Relaxed structures: I41/amd Mg2NF(101) on R-3m TlBiS2(0001)

4 cells of Mg2NF(101) on 6 of TlBiS2(0001), with [010] along [11-20]; the film is strained by −1.3% and −1.5% in the plane and +1.0% along its normal. The learned potential PET-MAD placed the film on the substrate, for up to three pairs of terminations. DFT then relaxed up to 6 Å on each side of the interface, with the rest of the substrate held and the rest of the film rigid, and the same atoms of each slab alone.

The interface (18 Bi, 40 F, 80 Mg, 40 N, 36 S and 18 Tl atoms), relaxed in r2SCAN+rVV10:
232
Lattice="-2.0503 3.5511 0 -18.4523 -10.6534 0 0 0 56" pbc="T T F"
Tl -16.456 -7.135 6.966
Tl -10.306 -3.583 6.966
Tl -4.155 -0.032 6.966
S -14.422 -8.324 8.807
S -8.271 -4.772 8.807
S -2.12 -1.221 8.807
S -18.399 -8.249 8.861
S -12.248 -4.698 8.861
S -6.098 -1.146 8.861
Bi -16.421 -9.475 10.394
Bi -14.365 -5.92 10.403
Bi -10.27 -5.924 10.394
Bi -8.215 -2.369 10.403
Bi -4.119 -2.373 10.394
Bi -2.064 1.182 10.403
S -12.368 -7.137 11.949
S -6.217 -3.586 11.949
S -0.066 -0.035 11.949
S -16.337 -7.059 11.986
S -10.186 -3.508 11.986
S -4.035 0.043 11.986
Tl -18.452 -8.286 14.083
Tl -14.352 -8.286 14.083
Tl -12.302 -4.735 14.083
Tl -8.201 -4.735 14.083
Tl -6.151 -1.184 14.083
Tl -2.05 -1.184 14.083
S -16.402 -9.47 16.189
S -14.352 -5.919 16.189
S -10.251 -5.919 16.189
S -8.201 -2.367 16.189
S -4.101 -2.367 16.189
S -2.05 1.184 16.189
Bi -16.402 -7.102 17.758
Bi -12.302 -7.102 17.758
Bi -10.251 -3.551 17.758
Bi -6.151 -3.551 17.758
Bi -4.101 0 17.758
Bi 0 0 17.758
S -18.452 -8.286 19.328
S -14.352 -8.286 19.328
S -12.302 -4.735 19.328
S -8.201 -4.735 19.328
S -6.151 -1.184 19.328
S -2.05 -1.184 19.328
Tl -16.402 -9.47 21.434
Tl -14.352 -5.919 21.434
Tl -10.251 -5.919 21.434
Tl -8.201 -2.367 21.434
Tl -4.101 -2.367 21.434
Tl -2.05 1.184 21.434
S -20.413 -7.055 23.512
S -12.357 -7.134 23.501
S -10.256 -3.555 23.492
S -4.204 -0.06 23.55
S -16.35 -7.071 23.625
S -6.101 -3.52 23.652
Bi -12.326 -4.749 24.98
Bi -2.017 -1.165 25.013
Bi -18.351 -8.227 25.099
Bi -8.196 -4.731 25.159
Bi -6.174 -1.198 25.195
Bi -16.343 -4.702 25.256
S -2.035 1.192 26.538
S -10.318 -5.956 26.559
S -8.332 -2.445 26.746
S -3.967 -2.286 26.716
S -18.443 -5.92 26.761
S -14.258 -5.862 26.753
Tl -3.786 0.184 28.271
Tl -10.602 -3.753 28.397
Tl -16.267 -7.029 28.62
F -18.276 -8.152 30.479
F -12.615 -7.252 30.481
F -8.964 -2.776 30.58
Mg -13.836 -5.589 30.749
F -3.508 -1.996 30.721
Mg -17.503 -10.074 30.771
Mg -8.16 -4.681 30.857
Mg -4.672 -0.299 30.894
N -15.449 -6.521 31.491
N -9.78 -5.615 31.553
N -0.608 -0.32 31.583
Mg -14.67 -8.438 31.659
Mg -11.056 -3.984 31.675
Mg -5.412 -3.094 31.707
N -6.233 -1.2 31.675
Mg -1.898 1.303 31.67
Mg -17.148 -7.501 32.223
Mg -11.477 -6.595 32.202
Mg -7.883 -2.153 32.319
Mg -2.285 -1.289 32.299
N -16.397 -9.435 32.435
N -12.806 -4.995 32.444
N -7.17 -4.109 32.541
N -3.581 0.331 32.54
Mg -18.089 -10.412 33.384
Mg -14.48 -5.961 33.37
Mg -8.853 -5.08 33.42
Mg -5.268 -0.643 33.448
F -19.41 -8.808 33.542
F -13.824 -7.95 33.517
F -10.277 -3.535 33.579
F -4.572 -2.609 33.613
F -16.575 -7.171 34.362
F -10.955 -6.294 34.381
F -1.725 -0.965 34.435
F -7.417 -1.884 34.468
Mg -15.902 -9.15 34.556
Mg -12.296 -4.7 34.554
Mg -6.677 -3.824 34.591
Mg -3.095 0.612 34.587
N -17.572 -10.114 35.414
N -13.99 -5.678 35.403
N -8.363 -4.797 35.439
N -4.766 -0.353 35.455
Mg -18.904 -8.516 35.575
Mg -13.259 -7.624 35.576
Mg -9.668 -3.183 35.597
Mg -4.036 -2.299 35.603
Mg -15.681 -6.655 36.27
Mg -10.043 -5.767 36.27
Mg -6.455 -1.328 36.27
Mg -0.817 -0.44 36.27
N -14.944 -8.598 36.418
N -11.357 -4.159 36.418
N -5.718 -3.271 36.418
N -2.13 1.168 36.418
Mg -16.626 -9.567 37.236
Mg -13.038 -5.128 37.236
Mg -7.4 -4.241 37.236
Mg -3.812 0.198 37.236
F -17.948 -7.965 37.389
F -12.31 -7.077 37.389
F -8.722 -2.638 37.389
F -3.084 -1.75 37.389
F -15.266 -6.415 38.334
F -9.628 -5.527 38.334
F -6.04 -1.088 38.334
F -0.402 -0.2 38.334
Mg -14.541 -8.363 38.49
Mg -10.954 -3.924 38.49
Mg -5.315 -3.037 38.49
Mg -1.727 1.402 38.49
N -16.223 -9.335 39.307
N -12.635 -4.896 39.307
N -6.996 -4.008 39.307
N -3.408 0.431 39.307
Mg -17.537 -7.726 39.455
Mg -11.899 -6.838 39.455
Mg -8.311 -2.399 39.455
Mg -2.673 -1.512 39.455
Mg -17.907 -10.307 40.146
Mg -14.319 -5.868 40.146
Mg -8.681 -4.98 40.146
Mg -5.093 -0.541 40.146
N -19.221 -8.699 40.294
N -13.582 -7.811 40.294
N -9.994 -3.372 40.294
N -4.356 -2.484 40.294
Mg -15.264 -8.781 41.111
Mg -11.676 -4.342 41.111
Mg -6.038 -3.454 41.111
Mg -2.45 0.985 41.111
F -16.586 -7.178 41.265
F -10.948 -6.291 41.265
F -7.36 -1.852 41.265
F -1.722 -0.964 41.265
F -17.492 -10.067 42.21
F -13.904 -5.628 42.21
F -8.266 -4.74 42.21
F -4.678 -0.301 42.21
Mg -18.818 -8.465 42.366
Mg -13.179 -7.577 42.366
Mg -9.591 -3.138 42.366
Mg -3.953 -2.25 42.366
N -14.86 -8.549 43.183
N -11.272 -4.11 43.183
N -5.634 -3.222 43.183
N -2.046 1.217 43.183
Mg -16.175 -6.94 43.331
Mg -10.537 -6.052 43.331
Mg -6.949 -1.613 43.331
Mg -1.311 -0.725 43.331
Mg -16.546 -9.521 44.011
Mg -12.958 -5.082 44.011
Mg -7.32 -4.195 44.011
Mg -3.732 0.244 44.011
N -17.858 -7.912 44.158
N -12.22 -7.024 44.158
N -8.632 -2.586 44.158
N -2.994 -1.698 44.158
Mg -13.894 -7.991 45.014
Mg -10.306 -3.552 45.014
Mg -4.668 -2.664 45.014
Mg -1.08 1.775 45.014
F -15.193 -6.374 45.147
F -9.555 -5.486 45.147
F -5.967 -1.047 45.147
F -0.329 -0.159 45.147
F -16.017 -9.217 46.019
F -12.429 -4.778 46.019
F -6.791 -3.89 46.019
F -3.203 0.549 46.019
Mg -17.377 -7.634 46.184
Mg -11.738 -6.746 46.184
Mg -8.15 -2.307 46.184
Mg -2.512 -1.419 46.184
N -19.052 -8.602 47.106
N -13.414 -7.714 47.106
N -9.826 -3.275 47.106
N -4.188 -2.387 47.106
Mg -18.323 -10.548 47.328
Mg -14.735 -6.109 47.328
Mg -9.097 -5.221 47.328
Mg -5.508 -0.782 47.328
Mg -15.149 -8.716 47.904
Mg -11.561 -4.277 47.904
Mg -5.923 -3.389 47.904
Mg -2.335 1.05 47.904
N -16.411 -7.077 47.984
N -10.773 -6.19 47.984
N -7.185 -1.751 47.984
N -1.547 -0.863 47.984
Mg -17.982 -7.984 48.757
Mg -12.344 -7.097 48.757
Mg -8.756 -2.658 48.757
Mg -3.118 -1.77 48.757
F -17.154 -9.873 49.061
F -13.566 -5.435 49.061
F -7.928 -4.547 49.061
F -4.34 -0.108 49.061

The strained slab of I41/amd Mg2NF(101) alone (40 F, 80 Mg and 40 N atoms), relaxed in r2SCAN+rVV10:
160
Lattice="-2.0503 3.5511 0 -18.4523 -10.6534 0 0 0 32" pbc="T T F"
F -18.254 -8.14 6.701
F -12.616 -7.252 6.7
F -9.027 -2.813 6.701
F -3.39 -1.926 6.701
Mg -17.448 -10.042 7.033
Mg -13.86 -5.603 7.033
Mg -8.221 -4.715 7.034
Mg -4.633 -0.276 7.034
N -15.438 -6.514 7.793
N -9.799 -5.626 7.792
N -6.211 -1.187 7.793
N -0.573 -0.299 7.793
Mg -14.657 -8.431 7.888
Mg -11.069 -3.991 7.887
Mg -5.43 -3.104 7.888
Mg -1.843 1.335 7.888
Mg -17.118 -7.484 8.454
Mg -11.479 -6.596 8.452
Mg -7.891 -2.157 8.455
Mg -2.253 -1.269 8.455
N -16.388 -9.43 8.688
N -12.8 -4.991 8.687
N -7.162 -4.103 8.688
N -3.574 0.336 8.688
Mg -18.073 -10.402 9.612
Mg -14.484 -5.963 9.611
Mg -8.848 -5.076 9.612
Mg -5.258 -0.637 9.612
F -19.445 -8.828 9.771
F -13.808 -7.94 9.771
F -10.221 -3.502 9.772
F -4.58 -2.612 9.771
F -16.604 -7.187 10.616
F -10.963 -6.298 10.614
F -7.377 -1.86 10.616
F -1.739 -0.972 10.616
Mg -15.894 -9.144 10.775
Mg -12.305 -4.705 10.774
Mg -6.668 -3.818 10.775
Mg -3.08 0.621 10.775
N -17.572 -10.113 11.629
N -13.984 -5.674 11.629
N -8.346 -4.787 11.629
N -4.758 -0.348 11.629
Mg -18.89 -8.507 11.79
Mg -13.252 -7.619 11.79
Mg -9.664 -3.18 11.79
Mg -4.026 -2.292 11.79
Mg -15.673 -6.649 12.469
Mg -10.035 -5.761 12.469
Mg -6.447 -1.322 12.469
Mg -0.808 -0.434 12.469
N -14.936 -8.592 12.617
N -11.348 -4.153 12.617
N -5.71 -3.265 12.617
N -2.122 1.174 12.617
Mg -16.618 -9.562 13.434
Mg -13.03 -5.123 13.434
Mg -7.391 -4.235 13.434
Mg -3.804 0.204 13.434
F -17.94 -7.959 13.588
F -12.302 -7.071 13.588
F -8.714 -2.632 13.588
F -3.075 -1.744 13.588
F -15.258 -6.409 14.533
F -9.62 -5.521 14.533
F -6.031 -1.082 14.533
F -0.393 -0.194 14.533
Mg -14.533 -8.357 14.689
Mg -10.945 -3.919 14.689
Mg -5.307 -3.031 14.689
Mg -1.719 1.408 14.689
N -16.214 -9.329 15.506
N -12.626 -4.89 15.506
N -6.988 -4.003 15.506
N -3.4 0.436 15.506
Mg -17.529 -7.72 15.654
Mg -11.89 -6.832 15.654
Mg -8.302 -2.394 15.654
Mg -2.664 -1.506 15.654
Mg -17.899 -10.301 16.345
Mg -14.311 -5.862 16.345
Mg -8.672 -4.974 16.345
Mg -5.084 -0.536 16.345
N -19.212 -8.693 16.492
N -13.574 -7.805 16.492
N -9.986 -3.366 16.492
N -4.348 -2.479 16.492
Mg -15.255 -8.775 17.31
Mg -11.668 -4.336 17.31
Mg -6.029 -3.449 17.31
Mg -2.441 0.99 17.31
F -16.578 -7.173 17.464
F -10.939 -6.285 17.464
F -7.351 -1.846 17.464
F -1.713 -0.958 17.464
F -17.483 -10.061 18.409
F -13.896 -5.622 18.409
F -8.257 -4.735 18.409
F -4.669 -0.296 18.409
Mg -18.809 -8.459 18.564
Mg -13.171 -7.571 18.564
Mg -9.583 -3.132 18.564
Mg -3.945 -2.244 18.564
N -14.852 -8.543 19.382
N -11.264 -4.104 19.382
N -5.626 -3.216 19.382
N -2.038 1.223 19.382
Mg -16.166 -6.934 19.53
Mg -10.528 -6.046 19.53
Mg -6.94 -1.607 19.53
Mg -1.302 -0.719 19.53
Mg -16.537 -9.515 20.209
Mg -12.949 -5.077 20.209
Mg -7.311 -4.189 20.209
Mg -3.723 0.25 20.209
N -17.85 -7.906 20.357
N -12.211 -7.019 20.357
N -8.624 -2.58 20.357
N -2.985 -1.692 20.357
Mg -13.886 -7.985 21.213
Mg -10.298 -3.546 21.213
Mg -4.66 -2.658 21.213
Mg -1.072 1.781 21.213
F -15.185 -6.368 21.345
F -9.546 -5.48 21.345
F -5.959 -1.041 21.345
F -0.32 -0.153 21.345
F -16.009 -9.211 22.218
F -12.421 -4.772 22.218
F -6.783 -3.884 22.218
F -3.195 0.555 22.218
Mg -17.368 -7.628 22.383
Mg -11.73 -6.74 22.383
Mg -8.142 -2.301 22.383
Mg -2.504 -1.414 22.383
N -19.044 -8.596 23.304
N -13.405 -7.708 23.304
N -9.818 -3.269 23.304
N -4.179 -2.382 23.304
Mg -18.314 -10.542 23.527
Mg -14.726 -6.103 23.527
Mg -9.088 -5.215 23.527
Mg -5.5 -0.776 23.527
Mg -15.141 -8.71 24.103
Mg -11.553 -4.271 24.103
Mg -5.915 -3.383 24.103
Mg -2.327 1.056 24.103
N -16.403 -7.072 24.183
N -10.764 -6.184 24.183
N -7.176 -1.745 24.183
N -1.538 -0.857 24.183
Mg -17.974 -7.979 24.956
Mg -12.336 -7.091 24.956
Mg -8.748 -2.652 24.956
Mg -3.11 -1.764 24.956
F -17.146 -9.868 25.26
F -13.558 -5.429 25.26
F -7.92 -4.541 25.26
F -4.332 -0.102 25.26
